Relaxed structures from a DFT study of the etch step (*O)3Si(OH) + HF(g) → (*O)3SiF + H2O(g) (HF replacing OH, with a neighbouring group of the surface as the proton's relay) on α-cristobalite SiO2(101) with 4.9 single silanols per nm²

They can include metastable forms and reference structures, such as a clean host or a free molecule. Learned potentials proposed many of the starting structures, and made any amorphous part.

A slab (FH17O64Si32), relaxed in r2SCAN+rVV10 with the first 40 atoms held:
114
Lattice="12.8567 0 0 -2.0524 12.6918 0 0 0 22.5" pbc="T T F"
H 7.08 2.814 6
H 3.353 5.987 6
H -0.375 9.16 6
H 8.755 12.333 6
H 1.73 0.184 6.474
H 10.859 3.357 6.474
H 7.132 6.53 6.474
H 3.405 9.703 6.474
O 5.86 1.102 7.332
O 2.133 4.275 7.332
O 11.262 7.448 7.332
O 7.535 10.621 7.332
Si 6.589 2.542 7.355
Si 2.862 5.715 7.355
Si -0.866 8.888 7.355
Si 8.264 12.061 7.355
Si 2.254 0.295 7.843
O 9.267 0.518 7.774
Si 11.383 3.467 7.843
O 5.539 3.691 7.774
Si 7.656 6.64 7.843
O 1.812 6.864 7.774
Si 3.929 9.813 7.843
O 10.941 10.037 7.774
O 0 2.816 7.898
O 9.129 5.989 7.898
O 5.402 9.162 7.898
O 1.675 12.335 7.898
Si 5.232 0.017 8.345
O 2.383 1.84 8.29
Si 1.505 3.19 8.345
O 11.512 5.013 8.29
Si 10.634 6.363 8.345
O 7.785 8.186 8.29
Si 6.907 9.536 8.345
O 4.058 11.358 8.29
O 7.806 2.577 8.414
O 4.078 5.75 8.414
O 0.351 8.923 8.414
O 9.481 12.096 8.414
Si 1.65 8.06 8.847
Si 9.107 1.72 8.856
O 10.408 2.676 8.864
Si 5.377 4.892 8.856
O 6.68 5.848 8.862
O 2.948 9.023 8.864
Si 10.783 11.238 8.857
O -0.774 12.196 8.862
O 5.198 0.665 9.828
O 1.509 3.866 9.8
O 10.651 7.013 9.82
O 6.938 10.181 9.82
O 1.462 7.434 10.323
O 8.924 1.157 10.361
O 5.19 4.326 10.358
O 10.634 10.673 10.368
O 0.087 2.208 11.244
Si 0.838 3.645 11.242
O 9.176 5.377 11.244
O 5.425 8.563 11.23
Si 4.553 0.481 11.295
Si 9.967 6.791 11.259
Si 6.239 9.962 11.251
O 1.69 11.765 11.322
O 5.242 11.196 11.549
O -0.208 4.836 11.562
O 8.957 8.013 11.573
O 3.56 1.692 11.679
Si 9.391 1.384 11.9
Si 5.655 4.568 11.894
Si 1.924 7.679 11.854
Si 11.055 10.91 11.918
O 3.396 7.097 12.146
O 2.037 9.266 12.124
O 10.87 0.803 12.162
O 7.121 3.955 12.159
O 5.79 6.143 12.23
O 9.486 2.952 12.267
O 2.019 3.742 12.332
O -0.335 10.311 12.258
O -1.684 12.479 12.271
O 5.749 0.482 12.383
Si 12.419 1.182 12.394
Si 8.668 4.336 12.388
O 11.121 6.822 12.393
Si 4.939 7.505 12.368
O 7.385 9.974 12.394
Si 1.233 10.63 12.38
Si -0.418 5.942 12.73
Si 8.716 9.117 12.737
Si 5.008 12.295 12.717
O 8.342 0.581 12.842
Si 3.298 2.859 12.788
O 0.86 6.934 12.817
O 9.976 10.128 12.835
O 4.599 3.82 12.862
O -0.195 1.878 13.844
O 8.906 5.027 13.845
O 5.168 8.19 13.829
O 1.644 11.131 13.895
O -0.764 5.209 14.14
O 8.371 8.375 14.144
H 2.606 11.141 14.063
O 4.612 11.519 14.101
H 0.725 1.907 14.154
O 2.812 2.283 14.209
H 9.809 4.975 14.188
H 6.068 8.131 14.179
H -0.375 4.343 14.309
H 8.747 7.501 14.298
H 5.061 10.688 14.295
H 3.157 1.531 14.721
H 1.16 12.105 14.979
F 3.075 0.113 15.628

A slab (FH17O64Si32), relaxed in r2SCAN+rVV10 with the first 40 atoms held:
114
Lattice="12.8567 0 0 -2.0524 12.6918 0 0 0 22.5" pbc="T T F"
H 7.08 2.814 6
H 3.353 5.987 6
H -0.375 9.16 6
H 8.755 12.333 6
H 1.73 0.184 6.474
H 10.859 3.357 6.474
H 7.132 6.53 6.474
H 3.405 9.703 6.474
O 5.86 1.102 7.332
O 2.133 4.275 7.332
O 11.262 7.448 7.332
O 7.535 10.621 7.332
Si 6.589 2.542 7.355
Si 2.862 5.715 7.355
Si -0.866 8.888 7.355
Si 8.264 12.061 7.355
Si 2.254 0.295 7.843
O 9.267 0.518 7.774
Si 11.383 3.467 7.843
O 5.539 3.691 7.774
Si 7.656 6.64 7.843
O 1.812 6.864 7.774
Si 3.929 9.813 7.843
O 10.941 10.037 7.774
O 0 2.816 7.898
O 9.129 5.989 7.898
O 5.402 9.162 7.898
O 1.675 12.335 7.898
Si 5.232 0.017 8.345
O 2.383 1.84 8.29
Si 1.505 3.19 8.345
O 11.512 5.013 8.29
Si 10.634 6.363 8.345
O 7.785 8.186 8.29
Si 6.907 9.536 8.345
O 4.058 11.358 8.29
O 7.806 2.577 8.414
O 4.078 5.75 8.414
O 0.351 8.923 8.414
O 9.481 12.096 8.414
Si 1.65 8.064 8.849
Si 10.776 11.238 8.849
Si 9.109 1.72 8.855
O 10.408 2.677 8.862
Si 5.378 4.893 8.855
O 6.68 5.848 8.862
O 2.949 9.024 8.866
O -0.771 12.186 8.867
O 1.528 3.852 9.81
O 10.672 7.014 9.818
O 6.94 10.183 9.819
O 5.213 0.613 9.851
O 1.456 7.475 10.343
O 10.544 10.662 10.34
O 8.944 1.157 10.36
O 5.196 4.332 10.36
O 0.16 2.135 11.236
O 9.217 5.34 11.213
O 5.447 8.547 11.219
Si 4.623 0.448 11.344
Si 0.878 3.588 11.255
Si 9.997 6.758 11.254
Si 6.26 9.949 11.258
O 1.741 11.743 11.442
O -0.185 4.758 11.592
O 8.973 7.959 11.586
O 5.267 11.172 11.588
O 3.636 1.676 11.688
Si 9.435 1.373 11.893
Si 5.686 4.567 11.889
Si 1.934 7.662 11.876
Si 11.038 10.842 11.867
O -0.353 10.178 12.038
O 10.917 0.78 12.132
O 7.153 3.944 12.128
O 3.415 7.079 12.114
O 5.82 6.14 12.238
O 9.536 2.942 12.268
O 2.028 9.23 12.269
O -1.65 12.396 12.269
O 5.82 0.451 12.424
Si 12.471 1.114 12.38
O 2.049 3.677 12.358
Si 8.7 4.315 12.366
O 11.156 6.773 12.385
Si 4.954 7.495 12.355
O 7.418 9.933 12.387
Si 1.166 10.582 12.388
Si -0.395 5.885 12.738
Si 8.732 9.065 12.746
O 8.4 0.586 12.843
Si 3.359 2.834 12.798
O 0.89 6.869 12.824
O 10.004 10.065 12.839
Si 5.087 12.267 12.779
O 4.636 3.825 12.866
O -0.134 1.799 13.835
O 8.923 5.032 13.816
O 5.144 8.193 13.817
O 1.279 11.141 13.938
H 0.784 1.814 14.146
O 2.93 2.221 14.228
H 9.817 4.963 14.179
O -0.749 5.177 14.16
H 6.037 8.161 14.186
O 8.397 8.321 14.153
H 4.933 10.56 14.213
O 4.885 11.521 14.196
H -0.36 4.314 14.339
H 8.699 7.41 14.256
H 0.936 10.555 14.619
H 3.524 1.607 14.702
H 2.085 12.287 14.742
F 4.414 0.319 15.299

A slab (FH17O64Si32), relaxed in r2SCAN+rVV10 with the first 40 atoms held:
114
Lattice="12.8567 0 0 -2.0524 12.6918 0 0 0 22.5" pbc="T T F"
H 7.08 2.814 6
H 3.353 5.987 6
H -0.375 9.16 6
H 8.755 12.333 6
H 1.73 0.184 6.474
H 10.859 3.357 6.474
H 7.132 6.53 6.474
H 3.405 9.703 6.474
O 5.86 1.102 7.332
O 2.133 4.275 7.332
O 11.262 7.448 7.332
O 7.535 10.621 7.332
Si 6.589 2.542 7.355
Si 2.862 5.715 7.355
Si -0.866 8.888 7.355
Si 8.264 12.061 7.355
Si 2.254 0.295 7.843
O 9.267 0.518 7.774
Si 11.383 3.467 7.843
O 5.539 3.691 7.774
Si 7.656 6.64 7.843
O 1.812 6.864 7.774
Si 3.929 9.813 7.843
O 10.941 10.037 7.774
O 0 2.816 7.898
O 9.129 5.989 7.898
O 5.402 9.162 7.898
O 1.675 12.335 7.898
Si 5.232 0.017 8.345
O 2.383 1.84 8.29
Si 1.505 3.19 8.345
O 11.512 5.013 8.29
Si 10.634 6.363 8.345
O 7.785 8.186 8.29
Si 6.907 9.536 8.345
O 4.058 11.358 8.29
O 7.806 2.577 8.414
O 4.078 5.75 8.414
O 0.351 8.923 8.414
O 9.481 12.096 8.414
Si 9.108 1.722 8.848
Si 1.647 8.063 8.849
O 10.408 2.678 8.862
Si 5.378 4.893 8.855
O 6.679 5.849 8.863
O 2.953 9.016 8.866
Si 10.779 11.238 8.853
O -0.774 12.192 8.863
O 5.26 0.632 9.836
O 1.536 3.836 9.822
O 10.663 7.016 9.817
O 6.906 10.164 9.832
O 8.934 1.151 10.348
O 1.43 7.464 10.333
O 5.196 4.335 10.363
O 10.567 10.671 10.351
O 0.112 2.149 11.232
O 9.17 5.375 11.212
Si 4.604 0.407 11.29
Si 0.872 3.579 11.264
Si 9.98 6.777 11.253
O 5.464 8.543 11.315
Si 6.262 9.956 11.293
O 1.734 11.704 11.297
O 3.601 1.636 11.6
O -0.165 4.77 11.6
O 8.976 7.992 11.589
O 5.262 11.176 11.631
Si 9.424 1.4 11.871
Si 5.668 4.541 11.901
Si 1.906 7.671 11.865
Si 11.071 10.861 11.88
O 10.885 0.774 12.132
O 7.142 3.938 12.149
O 3.378 7.042 12.081
O -0.318 10.229 12.07
O 9.547 2.971 12.219
O 2.052 9.234 12.224
O 5.774 6.109 12.289
O -1.657 12.424 12.272
O 5.766 0.434 12.417
Si 12.438 1.121 12.375
O 2.032 3.609 12.393
Si 8.69 4.331 12.36
O 11.135 6.764 12.384
Si 4.9 7.459 12.376
O 7.438 9.971 12.399
Si 1.22 10.611 12.384
Si -0.405 5.896 12.742
O 8.356 0.663 12.829
Si 3.355 2.748 12.75
O 4.62 3.753 12.849
O 0.865 6.893 12.828
Si 8.752 9.097 12.755
O 10.027 10.087 12.844
Si 5.07 12.311 12.771
O -0.193 1.817 13.833
O 8.93 5.013 13.822
O 4.972 8.107 13.887
O 1.452 11.229 13.863
H 0.708 1.768 14.181
O 3.008 2.014 14.163
H 9.839 4.978 14.153
O -0.763 5.173 14.157
H 5.846 8.355 14.217
O 8.408 8.365 14.164
O 4.94 11.528 14.182
H 3.404 1.15 14.325
H -0.394 4.297 14.314
H 8.721 7.463 14.291
H 1.994 10.669 14.445
H 3.759 8.938 14.659
H 5.006 12.016 15.004
F 3.032 9.323 15.14

A slab (FH15O63Si32), relaxed in r2SCAN+rVV10 with the first 40 atoms held:
111
Lattice="12.8567 0 0 -2.0524 12.6918 0 0 0 22.5" pbc="T T F"
H 7.08 2.814 6
H 3.353 5.987 6
H -0.375 9.16 6
H 8.755 12.333 6
H 1.73 0.184 6.474
H 10.859 3.357 6.474
H 7.132 6.53 6.474
H 3.405 9.703 6.474
O 5.86 1.102 7.332
O 2.133 4.275 7.332
O 11.262 7.448 7.332
O 7.535 10.621 7.332
Si 6.589 2.542 7.355
Si 2.862 5.715 7.355
Si -0.866 8.888 7.355
Si 8.264 12.061 7.355
Si 2.254 0.295 7.843
O 9.267 0.518 7.774
Si 11.383 3.467 7.843
O 5.539 3.691 7.774
Si 7.656 6.64 7.843
O 1.812 6.864 7.774
Si 3.929 9.813 7.843
O 10.941 10.037 7.774
O 0 2.816 7.898
O 9.129 5.989 7.898
O 5.402 9.162 7.898
O 1.675 12.335 7.898
Si 5.232 0.017 8.345
O 2.383 1.84 8.29
Si 1.505 3.19 8.345
O 11.512 5.013 8.29
Si 10.634 6.363 8.345
O 7.785 8.186 8.29
Si 6.907 9.536 8.345
O 4.058 11.358 8.29
O 7.806 2.577 8.414
O 4.078 5.75 8.414
O 0.351 8.923 8.414
O 9.481 12.096 8.414
Si 9.109 1.722 8.848
O 10.409 2.678 8.863
Si 5.378 4.891 8.853
O 6.679 5.848 8.863
Si 1.649 8.065 8.854
O 2.952 9.02 8.865
Si 10.777 11.237 8.85
O -0.773 12.189 8.865
O 5.258 0.63 9.838
O 1.538 3.836 9.821
O 10.671 7.015 9.817
O 6.902 10.165 9.834
O 8.941 1.153 10.35
O 5.195 4.302 10.347
O 10.545 10.665 10.341
O 1.442 7.498 10.353
O 0.139 2.13 11.231
O 9.194 5.354 11.202
Si 4.606 0.398 11.292
Si 0.883 3.568 11.265
Si 9.993 6.761 11.252
O 5.475 8.528 11.312
Si 6.274 9.933 11.302
O 1.761 11.679 11.298
O 3.593 1.611 11.618
O -0.163 4.749 11.607
O 8.981 7.968 11.593
O 5.278 11.155 11.666
Si 9.446 1.392 11.87
Si 5.682 4.52 11.878
Si 1.929 7.667 11.889
Si 11.065 10.839 11.863
O -0.323 10.19 12.01
O 10.907 0.763 12.123
O 7.158 3.909 12.116
O 3.401 7.047 12.085
O 9.566 2.959 12.233
O 5.794 6.086 12.239
Si 8.698 4.315 12.35
O 2.036 9.224 12.318
O -1.642 12.398 12.265
O 5.772 0.427 12.416
Si 12.462 1.101 12.372
O 2.046 3.609 12.389
O 11.151 6.753 12.382
Si 4.934 7.445 12.399
O 7.458 9.955 12.4
Si 1.197 10.6 12.366
Si -0.394 5.881 12.745
O 8.383 0.643 12.827
Si 3.364 2.746 12.754
O 4.641 3.732 12.836
O 0.885 6.867 12.833
Si 8.764 9.072 12.761
O 10.042 10.063 12.843
Si 5.082 12.326 12.758
O -0.165 1.788 13.832
O 8.916 5.015 13.807
O 1.346 11.324 13.819
O 5.04 8.039 13.898
H 0.741 1.753 14.17
O 3.006 2.037 14.177
H 9.816 4.966 14.16
O -0.757 5.17 14.164
H 5.913 8.245 14.25
O 8.446 8.338 14.173
F 4.919 11.693 14.19
H -0.376 4.302 14.34
H 8.701 7.413 14.263
H 3.451 1.208 14.382
H 1.475 10.762 14.587

A slab (FH15O63Si32), relaxed in r2SCAN+rVV10 with the first 40 atoms held:
111
Lattice="12.8567 0 0 -2.0524 12.6918 0 0 0 22.5" pbc="T T F"
H 7.08 2.814 6
H 3.353 5.987 6
H -0.375 9.16 6
H 8.755 12.333 6
H 1.73 0.184 6.474
H 10.859 3.357 6.474
H 7.132 6.53 6.474
H 3.405 9.703 6.474
O 5.86 1.102 7.332
O 2.133 4.275 7.332
O 11.262 7.448 7.332
O 7.535 10.621 7.332
Si 6.589 2.542 7.355
Si 2.862 5.715 7.355
Si -0.866 8.888 7.355
Si 8.264 12.061 7.355
Si 2.254 0.295 7.843
O 9.267 0.518 7.774
Si 11.383 3.467 7.843
O 5.539 3.691 7.774
Si 7.656 6.64 7.843
O 1.812 6.864 7.774
Si 3.929 9.813 7.843
O 10.941 10.037 7.774
O 0 2.816 7.898
O 9.129 5.989 7.898
O 5.402 9.162 7.898
O 1.675 12.335 7.898
Si 5.232 0.017 8.345
O 2.383 1.84 8.29
Si 1.505 3.19 8.345
O 11.512 5.013 8.29
Si 10.634 6.363 8.345
O 7.785 8.186 8.29
Si 6.907 9.536 8.345
O 4.058 11.358 8.29
O 7.806 2.577 8.414
O 4.078 5.75 8.414
O 0.351 8.923 8.414
O 9.481 12.096 8.414
Si 9.108 1.72 8.849
Si 10.778 11.238 8.846
O 10.408 2.677 8.863
Si 5.376 4.891 8.854
O 6.679 5.847 8.864
Si 1.648 8.065 8.852
O 2.953 9.019 8.866
O -0.772 12.189 8.865
O 5.266 0.627 9.84
O 1.549 3.843 9.817
O 10.648 7.006 9.824
O 6.923 10.158 9.835
O 8.943 1.136 10.346
O 5.179 4.31 10.348
O 10.552 10.663 10.335
O 1.432 7.505 10.352
O 0.158 2.124 11.208
Si 4.638 0.38 11.302
Si 0.899 3.562 11.26
O 9.219 5.351 11.265
Si 10.009 6.763 11.285
O 5.488 8.513 11.305
Si 6.307 9.909 11.302
O 1.827 11.643 11.315
O 3.608 1.572 11.643
O -0.148 4.735 11.615
O 9.005 7.971 11.649
O 5.295 11.122 11.664
Si 11.099 10.845 11.845
Si 9.47 1.37 11.861
Si 5.692 4.493 11.875
Si 1.944 7.646 11.88
O 3.422 7.024 12.029
O -0.294 10.174 11.974
O 10.936 0.741 12.092
O 7.164 3.865 12.061
O 9.579 2.934 12.222
O -1.591 12.404 12.238
Si 12.487 1.093 12.348
O 5.804 6.054 12.273
O 2.062 9.198 12.343
O 5.814 0.415 12.418
O 2.066 3.588 12.38
Si 8.693 4.281 12.368
O 11.197 6.758 12.381
Si 4.951 7.416 12.377
O 7.475 9.925 12.412
Si 1.217 10.576 12.364
Si 5.117 12.3 12.749
O 8.427 0.601 12.83
Si 3.376 2.724 12.762
O 4.659 3.701 12.839
Si -0.368 5.866 12.757
O 0.923 6.84 12.839
Si 8.813 9.097 12.806
O 10.081 10.099 12.844
O -0.154 1.782 13.809
O 1.332 11.309 13.818
O 8.8 4.9 13.859
O 5.174 7.962 13.891
H 4.891 8.851 14.118
H 0.75 1.757 14.153
O 3.007 2.032 14.19
H 9.678 5.088 14.21
O -0.71 5.159 14.179
F 4.945 11.629 14.17
H -0.419 4.25 14.307
O 8.691 8.459 14.282
H 3.46 1.212 14.41
H 7.932 7.897 14.465
H 1.108 10.796 14.597

A slab (FH15O63Si32), relaxed in r2SCAN+rVV10 with the first 40 atoms held:
111
Lattice="12.8567 0 0 -2.0524 12.6918 0 0 0 22.5" pbc="T T F"
H 7.08 2.814 6
H 3.353 5.987 6
H -0.375 9.16 6
H 8.755 12.333 6
H 1.73 0.184 6.474
H 10.859 3.357 6.474
H 7.132 6.53 6.474
H 3.405 9.703 6.474
O 5.86 1.102 7.332
O 2.133 4.275 7.332
O 11.262 7.448 7.332
O 7.535 10.621 7.332
Si 6.589 2.542 7.355
Si 2.862 5.715 7.355
Si -0.866 8.888 7.355
Si 8.264 12.061 7.355
Si 2.254 0.294 7.843
O 9.266 0.518 7.774
Si 11.383 3.467 7.843
O 5.539 3.691 7.774
Si 7.656 6.64 7.843
O 1.812 6.864 7.774
Si 3.929 9.813 7.843
O 10.942 10.037 7.774
O 0 2.816 7.898
O 9.129 5.989 7.898
O 5.402 9.162 7.898
O 1.675 12.335 7.898
Si 5.232 0.017 8.345
O 2.383 1.84 8.29
Si 1.505 3.19 8.345
O 11.512 5.013 8.29
Si 10.634 6.363 8.345
O 7.785 8.186 8.29
Si 6.907 9.536 8.345
O 4.058 11.358 8.29
O 7.806 2.577 8.414
O 4.078 5.75 8.414
O 0.351 8.923 8.414
O 9.48 12.096 8.414
Si 9.109 1.721 8.849
O 10.409 2.677 8.863
Si 5.378 4.891 8.854
O 6.679 5.849 8.863
Si 1.649 8.065 8.854
O 2.953 9.02 8.865
Si 10.777 11.237 8.85
O -0.773 12.189 8.865
O 5.258 0.631 9.838
O 1.537 3.835 9.822
O 10.67 7.016 9.816
O 6.903 10.168 9.833
O 8.941 1.15 10.35
O 5.196 4.302 10.347
O 10.545 10.663 10.34
O 1.444 7.5 10.353
O 0.137 2.134 11.236
O 9.198 5.355 11.207
Si 4.606 0.401 11.291
Si 0.883 3.571 11.267
Si 9.994 6.764 11.253
O 5.481 8.529 11.312
Si 6.276 9.936 11.3
O 1.758 11.683 11.296
O 3.595 1.615 11.618
O -0.159 4.755 11.609
O 8.982 7.97 11.595
O 5.276 11.155 11.666
Si 9.447 1.39 11.87
Si 5.685 4.52 11.878
Si 1.934 7.671 11.888
Si 11.068 10.839 11.861
O -0.32 10.191 12.007
O 10.907 0.76 12.124
O 7.16 3.909 12.117
O 3.406 7.051 12.085
O 9.568 2.957 12.231
O 5.798 6.086 12.237
O 2.043 9.229 12.314
O -1.639 12.398 12.258
O 5.771 0.428 12.416
Si 12.462 1.099 12.373
O 2.048 3.612 12.39
Si 8.701 4.314 12.351
O 11.155 6.76 12.381
Si 4.939 7.446 12.398
O 7.462 9.962 12.397
Si 1.199 10.602 12.365
Si -0.39 5.889 12.746
O 8.384 0.642 12.827
Si 3.366 2.749 12.754
O 4.643 3.735 12.837
O 0.889 6.873 12.834
Si 8.765 9.077 12.76
O 10.045 10.064 12.844
Si 5.081 12.326 12.758
O -0.163 1.777 13.836
O 8.92 5.008 13.811
O 1.345 11.32 13.821
O 5.05 8.039 13.898
H 0.743 1.742 14.172
O 3.007 2.043 14.178
H 9.821 4.962 14.16
O -0.758 5.184 14.167
H 5.926 8.237 14.247
O 8.439 8.347 14.173
F 4.917 11.694 14.19
H 8.709 7.427 14.275
H 3.464 1.224 14.395
H -0.357 4.33 14.362
H 1.537 10.76 14.576

A slab (FH15O63Si32), relaxed in r2SCAN+rVV10 with the first 40 atoms held:
111
Lattice="12.8567 0 0 -2.0524 12.6918 0 0 0 22.5" pbc="T T F"
H 7.08 2.814 6
H 3.353 5.987 6
H -0.375 9.16 6
H 8.755 12.333 6
H 1.73 0.184 6.474
H 10.859 3.357 6.474
H 7.132 6.53 6.474
H 3.405 9.703 6.474
O 5.86 1.102 7.332
O 2.133 4.275 7.332
O 11.262 7.448 7.332
O 7.535 10.621 7.332
Si 6.589 2.542 7.355
Si 2.862 5.715 7.355
Si -0.866 8.888 7.355
Si 8.264 12.061 7.355
Si 2.254 0.295 7.843
O 9.267 0.518 7.774
Si 11.383 3.467 7.843
O 5.539 3.691 7.774
Si 7.656 6.64 7.843
O 1.812 6.864 7.774
Si 3.929 9.813 7.843
O 10.941 10.037 7.774
O 0 2.816 7.898
O 9.129 5.989 7.898
O 5.402 9.162 7.898
O 1.675 12.335 7.898
Si 5.232 0.017 8.345
O 2.383 1.84 8.29
Si 1.505 3.19 8.345
O 11.512 5.013 8.29
Si 10.634 6.363 8.345
O 7.785 8.186 8.29
Si 6.907 9.536 8.345
O 4.058 11.358 8.29
O 7.806 2.577 8.414
O 4.078 5.75 8.414
O 0.351 8.923 8.414
O 9.481 12.096 8.414
Si 9.108 1.721 8.849
Si 10.778 11.239 8.846
O 10.408 2.678 8.863
Si 5.376 4.891 8.852
O 6.678 5.847 8.865
Si 1.647 8.065 8.851
O 2.953 9.017 8.867
O -0.772 12.19 8.864
O 5.273 0.635 9.835
O 1.557 3.845 9.815
O 10.658 7.005 9.824
O 6.906 10.146 9.843
O 8.944 1.144 10.348
O 5.176 4.301 10.343
O 1.422 7.498 10.347
O 10.556 10.669 10.337
O 0.166 2.118 11.195
O 9.217 5.347 11.246
Si 4.652 0.373 11.295
Si 0.907 3.555 11.256
Si 10.015 6.755 11.28
O 5.515 8.502 11.346
Si 6.32 9.908 11.329
O 1.85 11.63 11.293
O 3.606 1.553 11.638
O -0.144 4.723 11.611
O 9.015 7.963 11.647
O 5.313 11.119 11.706
Si -1.742 10.851 11.844
Si 9.474 1.375 11.862
Si 5.688 4.477 11.87
Si 1.939 7.635 11.873
O 3.413 6.995 12.01
O -0.276 10.187 11.96
O 10.941 0.747 12.087
O 7.165 3.86 12.056
O 9.586 2.941 12.228
O -1.583 12.409 12.244
Si 12.492 1.096 12.342
O 5.79 6.035 12.28
O 2.062 9.182 12.338
O 5.825 0.423 12.408
O 2.072 3.578 12.379
Si 8.694 4.282 12.355
O 11.197 6.736 12.383
Si 4.934 7.402 12.376
O 7.512 9.929 12.412
Si 1.239 10.572 12.352
O 8.433 0.614 12.835
Si 3.377 2.702 12.756
O 4.662 3.68 12.837
Si -0.365 5.849 12.756
O 0.924 6.828 12.84
Si 8.842 9.093 12.804
O 10.107 10.096 12.845
Si 5.122 12.309 12.776
O -0.149 1.801 13.797
O 8.802 4.929 13.84
O 1.361 11.312 13.801
O 5.092 8.063 13.851
H 0.753 1.77 14.145
O 3.011 2.01 14.186
O -0.696 5.131 14.176
H 9.688 5.07 14.195
F 4.937 11.71 14.22
H -0.443 4.205 14.27
O 8.747 8.438 14.276
H 3.427 1.162 14.376
H 8.134 7.709 14.4
H 4.787 7.574 14.616
H 1.315 10.767 14.589
